Relaxed point defects in Ag2Al2SeS3 (C2)

Each is one defect in a periodic cell, named by the atoms that it adds and removes. Nearby atoms may have rearranged, and its site needn't be the most stable one. Unless it was free, the lattice is the bulk crystal's, which may come from another functional.

Cr in place of one Al atom (Ag12Al11CrS18Se6, charge +3, atomic moments summing to 1.8 μB), loosely relaxed in r2SCAN:
48
Lattice="3.2001 -8.6191 5.1206 3.2001 8.6191 5.1206 -5.5279 0 10.3083" pbc="T T T"
S 1.046 1.54 3.54
S 1.033 -4.214 3.654
Ag -0.768 0.045 4.533
Se 3.2 -1.169 5.122
Se 3.203 4.533 5.137
Ag 1.203 2.835 5.718
Ag 1.255 -2.895 5.829
S -0.585 -1.358 6.659
Cr 3.67 -5.621 7.093
Al 3.648 0.133 7.088
Al 3.651 5.845 7.109
S 1.857 -4.503 7.709
S 1.8 1.302 7.675
S 1.84 7.043 7.738
Al -0.052 -5.673 8.308
Al -0.025 0.11 8.304
Al -0.019 5.866 8.307
S 4.24 -1.308 8.75
S -1.71 -4.211 8.753
S -1.746 1.522 8.766
Ag 2.402 -2.852 9.612
Ag 2.354 2.889 9.602
Ag -3.556 -0.046 9.651
Se 0.449 -6.929 10.271
Se 0.433 -1.194 10.26
Se 0.39 4.555 10.274
Ag -1.523 -2.896 10.932
Ag 4.474 0.002 10.916
Ag -1.603 2.917 10.925
S 2.615 1.535 11.745
S 2.599 -4.203 11.772
S -3.366 -1.36 11.805
Al 0.899 -5.632 12.241
Al 0.905 0.111 12.21
Al 0.893 5.848 12.224
S -0.936 1.31 12.823
S -0.957 7.032 12.827
S -0.93 -4.453 12.883
Al -2.727 0.074 13.43
Al -2.785 -5.599 13.455
Al -2.772 5.889 13.532
S 1.482 -1.318 13.871
Ag -0.347 -2.846 14.777
Ag -0.326 2.857 14.782
Se -2.284 -6.889 15.479
Ag 1.656 0.011 16.029
S -0.226 -4.195 16.954
S -0.156 1.542 16.967

Cr in place of one Al atom (Ag12Al11CrS18Se6, charge +1, atomic moments summing to 1.8 μB), relaxed in r2SCAN:
48
Lattice="3.2001 -8.6191 5.1206 3.2001 8.6191 5.1206 -5.5279 0 10.3083" pbc="T T T"
S 1.04 -4.2 3.635
S 1.063 1.534 3.568
Ag -0.794 0.036 4.498
Se 3.192 -1.173 5.127
Se 3.194 4.553 5.135
Ag 1.243 -2.885 5.847
Ag 1.233 2.831 5.766
S -0.604 -1.337 6.66
Cr 3.68 -5.624 7.101
Al 3.657 0.124 7.084
Al 3.654 5.845 7.095
S 1.838 -4.508 7.704
S 1.806 1.277 7.688
S 1.832 7.029 7.717
Al -0.049 -5.667 8.312
Al -0.032 0.11 8.315
Al -0.022 5.863 8.304
S 4.248 -1.324 8.731
S -1.706 -4.205 8.752
S -1.737 1.532 8.77
Ag 2.374 -2.863 9.578
Ag -3.591 -0.025 9.632
Ag 2.378 2.871 9.606
Se 0.449 -6.912 10.276
Se 0.432 -1.179 10.266
Se 0.424 4.571 10.266
Ag -1.525 -2.88 10.948
Ag 4.483 -0.005 10.898
Ag -1.538 2.928 10.951
S 2.595 -4.199 11.776
S -3.38 -1.343 11.814
S 2.607 1.524 11.773
Al 0.906 -5.631 12.242
Al 0.9 0.105 12.221
Al 0.898 5.848 12.224
S -0.937 1.286 12.834
S -0.948 7.013 12.835
S -0.935 -4.469 12.865
Al -2.739 0.079 13.445
Al -2.794 -5.604 13.456
Al -2.77 5.873 13.513
S 1.488 -1.324 13.876
Ag -0.369 -2.85 14.754
Ag -0.366 2.874 14.755
Se -2.297 -6.886 15.459
Ag 1.686 0.017 16.057
S -0.2 -4.188 16.947
S -0.168 1.544 16.963

Cr in place of one Al atom (Ag12Al11CrS18Se6, charge -1, atomic moments summing to 3.3 μB), loosely relaxed in r2SCAN:
48
Lattice="3.2001 -8.6191 5.1206 3.2001 8.6191 5.1206 -5.5279 0 10.3083" pbc="T T T"
S 1.067 -4.222 3.564
S 0.961 1.358 3.687
Ag -0.87 -0.146 4.542
Se 3.193 -1.226 5.139
Se 3.154 4.595 5.063
Ag 1.232 2.832 5.72
Ag 1.262 -2.981 5.821
S -0.58 -1.375 6.726
Al 3.66 5.83 7.044
Al 3.653 0.099 7.069
Cr 3.808 -5.599 7.183
S 1.825 1.276 7.698
S 1.815 6.989 7.657
S 1.799 -4.441 7.794
Al -0.011 0.121 8.325
Al -0.011 5.847 8.314
Al -0.003 -5.595 8.351
S 4.249 -1.297 8.734
S -1.765 -4.231 8.779
S -1.675 1.568 8.782
Ag 2.369 -2.833 9.628
Ag -3.57 0.04 9.621
Ag 2.43 2.883 9.612
Se 0.448 -6.93 10.289
Se 0.435 -1.139 10.298
Se 0.443 4.568 10.28
Ag -1.512 -2.866 10.931
Ag 4.48 0.086 10.908
Ag -1.603 2.918 11.031
S 2.602 -4.212 11.801
S -3.376 -1.36 11.81
S 2.586 1.579 11.818
Al 0.912 -5.646 12.239
Al 0.897 0.15 12.244
Al 0.905 5.838 12.25
S -0.941 -4.497 12.814
S -0.997 1.23 12.852
S -0.892 7.046 12.863
Al -2.776 5.923 13.409
Al -2.765 -5.692 13.46
Al -2.839 0.05 13.505
S 1.542 -1.281 13.871
Ag -0.339 -2.785 14.608
Ag -0.461 2.874 14.712
Se -2.283 -6.928 15.379
Ag 1.679 0.022 16.105
S -0.13 -4.001 16.817
S -0.209 1.545 16.894

Cr in place of one Al atom (Ag12Al11CrS18Se6, charge -3, atomic moments summing to 3.3 μB), loosely relaxed in r2SCAN:
48
Lattice="3.2001 -8.6191 5.1206 3.2001 8.6191 5.1206 -5.5279 0 10.3083" pbc="T T T"
S 1.045 -4.228 3.531
S 0.907 1.426 3.914
Ag -0.905 -0.148 4.552
Se 2.936 -6.941 5.026
Se 3.134 4.623 5.054
Ag 1.491 -2.911 5.776
Ag 1.246 2.891 5.899
S -0.515 -1.393 6.708
Al 3.66 0.076 6.943
Al 3.685 5.836 7.029
Cr 3.997 -5.839 7.091
S 1.923 -4.524 7.649
S 1.827 6.965 7.674
S 1.894 1.246 7.77
Al 0.101 -5.582 8.273
Al 0.026 0.108 8.312
Al 0.035 5.786 8.362
S 4.253 -1.363 8.587
S -1.62 -4.166 8.742
S -1.619 1.574 8.713
Ag 2.309 -2.87 9.477
Ag 2.402 2.956 9.663
Ag -3.708 0.185 9.754
Se 0.414 -6.882 10.27
Se 0.447 -1.138 10.319
Se 0.359 4.508 10.331
Ag 4.391 -0.167 10.82
Ag -1.501 -2.925 10.996
Ag -2.308 2.148 11.187
S 2.581 -4.158 11.77
S -3.357 -1.396 11.811
S 2.692 1.539 11.792
Al 0.921 -5.623 12.227
Al 0.933 5.859 12.215
Al 1.011 0.14 12.282
S -0.925 -4.509 12.906
S -0.812 7.096 12.936
Al -2.916 0.484 13.136
S -0.691 1.263 13.076
Al -2.713 5.896 13.33
Al -2.808 -5.71 13.412
S 1.6 -1.348 13.872
Ag -0.393 -2.677 14.781
Ag -0.339 3.088 14.785
Se -2.374 -1.041 15.245
Ag 1.711 -0.051 16.096
S 0.031 -4.057 16.803
S -0.179 1.538 16.829

Cr in place of one Al atom (Ag12Al11CrS18Se6, charge -2, atomic moments summing to 3.8 μB), loosely relaxed in r2SCAN:
48
Lattice="3.2001 -8.6191 5.1206 3.2001 8.6191 5.1206 -5.5279 0 10.3083" pbc="T T T"
S 1.058 -4.224 3.508
S 1.106 1.44 3.769
Ag -0.76 -0.033 4.51
Se 3.09 -6.945 5.022
Se 3.167 4.634 5.083
Se 3.206 -1.294 5.177
Ag 1.22 -3.022 5.774
Ag 1.256 2.868 5.833
S -0.587 -1.353 6.684
Al 3.673 5.877 7.039
Cr 3.896 -5.652 7.081
Al 3.67 0.07 7.072
S 1.797 -4.489 7.696
S 1.83 7.018 7.69
S 1.868 1.256 7.756
Al -0.005 -5.565 8.308
Al 0.01 0.102 8.304
Al 0.018 5.845 8.339
S 4.263 -1.332 8.727
S -1.621 1.598 8.723
S -1.764 -4.197 8.756
Ag 2.348 -2.891 9.519
Ag 2.357 3.007 9.631
Ag -3.564 0.195 9.723
Se 0.445 -6.902 10.26
Se 0.431 -1.161 10.285
Se 0.325 4.561 10.308
Ag -1.532 -2.878 10.946
Ag 4.395 0.023 10.914
Ag -2.149 2.442 11.092
S 2.602 -4.162 11.777
S -3.356 -1.319 11.843
S 2.56 1.592 11.792
Al 0.919 -5.612 12.202
Al 0.914 0.133 12.23
Al 0.886 5.871 12.223
S -0.94 -4.499 12.834
S -0.942 1.186 12.925
S -0.836 7.132 12.947
Al -2.79 -5.715 13.409
Al -2.711 5.936 13.402
Al -2.807 0.051 13.588
S 1.571 -1.276 13.861
Ag -0.269 -2.799 14.668
Ag -0.454 2.933 14.704
Ag 1.723 -0.004 16.114
S 0.018 -3.987 16.845
S -0.211 1.524 16.835

Cr in place of one Al atom (Ag12Al11CrS18Se6, atomic moments summing to 2.6 μB), loosely relaxed in r2SCAN:
48
Lattice="3.2001 -8.6191 5.1206 3.2001 8.6191 5.1206 -5.5279 0 10.3083" pbc="T T T"
S 1.046 -4.197 3.603
S 0.961 1.385 3.644
Ag -0.877 -0.122 4.527
Se 3.202 -1.19 5.149
Se 3.222 -6.846 5.168
Ag 1.228 2.844 5.705
Ag 1.252 -2.911 5.839
S -0.592 -1.365 6.709
Al 3.657 0.121 7.094
Al 3.655 5.834 7.059
Cr 3.803 -5.599 7.183
S 1.828 -4.533 7.698
S 1.808 1.288 7.677
S 1.812 6.994 7.659
Al -0.02 -5.661 8.328
Al -0.02 0.121 8.323
Al -0.021 5.845 8.3
S 4.254 -1.312 8.742
S -1.72 -4.231 8.764
S -1.709 1.552 8.775
Ag 2.384 -2.895 9.542
Ag 2.392 2.887 9.598
Ag -3.61 0.052 9.67
Se 0.439 -6.939 10.288
Se 0.459 -1.174 10.268
Se 0.417 4.571 10.278
Ag -1.516 -2.859 10.923
Ag 4.486 0.055 10.893
Ag -1.584 2.912 11.004
S 2.59 -4.21 11.777
S -3.378 -1.353 11.816
S 2.585 1.55 11.779
Al 0.904 -5.642 12.235
Al 0.895 0.121 12.221
Al 0.902 5.838 12.246
S -0.935 -4.47 12.83
S -0.974 1.246 12.851
S -0.896 7.053 12.882
Al -2.755 5.911 13.449
Al -2.771 -5.613 13.486
Al -2.802 0.058 13.49
S 1.531 -1.289 13.867
Ag -0.349 -2.775 14.646
Ag -0.389 2.848 14.754
Se -2.337 4.569 15.389
Ag 1.667 0.004 16.093
S -0.15 -4.042 16.845
S -0.173 1.549 16.975

Cr in place of one Al atom (Ag12Al11CrS18Se6, charge +2, atomic moments summing to 1 μB), relaxed in r2SCAN:
48
Lattice="3.2001 -8.6191 5.1206 3.2001 8.6191 5.1206 -5.5279 0 10.3083" pbc="T T T"
S 1.047 1.545 3.543
S 1.032 -4.213 3.656
Ag -0.784 0.049 4.52
Se 3.19 -1.16 5.132
Se 3.195 4.549 5.139
Ag 1.237 2.832 5.732
Ag 1.246 -2.898 5.849
S -0.594 -1.348 6.663
Cr 3.67 -5.619 7.092
Al 3.659 0.137 7.093
Al 3.646 5.845 7.114
S 1.853 -4.513 7.713
S 1.797 1.287 7.671
S 1.833 7.036 7.739
Al -0.064 -5.672 8.315
Al -0.03 0.109 8.317
Al -0.028 5.866 8.303
S 4.245 -1.312 8.747
S -1.708 -4.205 8.758
S -1.742 1.529 8.774
Ag 2.381 -2.858 9.587
Ag -3.569 -0.042 9.649
Ag 2.323 2.882 9.585
Se 0.449 -6.92 10.28
Se 0.428 -1.186 10.261
Se 0.389 4.567 10.274
Ag 4.481 -0.001 10.917
Ag -1.519 -2.891 10.953
Ag -1.583 2.931 10.956
S 2.601 -4.2 11.773
S -3.38 -1.355 11.816
S 2.613 1.538 11.75
Al 0.899 0.112 12.201
Al 0.893 5.849 12.229
Al 0.909 -5.625 12.252
S -0.943 1.296 12.827
S -0.953 7.023 12.833
S -0.932 -4.459 12.888
Al -2.734 0.073 13.436
Al -2.793 -5.6 13.451
Al -2.769 5.893 13.533
S 1.477 -1.317 13.863
Ag -0.373 -2.832 14.767
Ag -0.358 2.866 14.758
Se -2.289 -6.885 15.475
Ag 1.677 0.005 16.034
S -0.227 -4.187 16.955
S -0.155 1.546 16.966
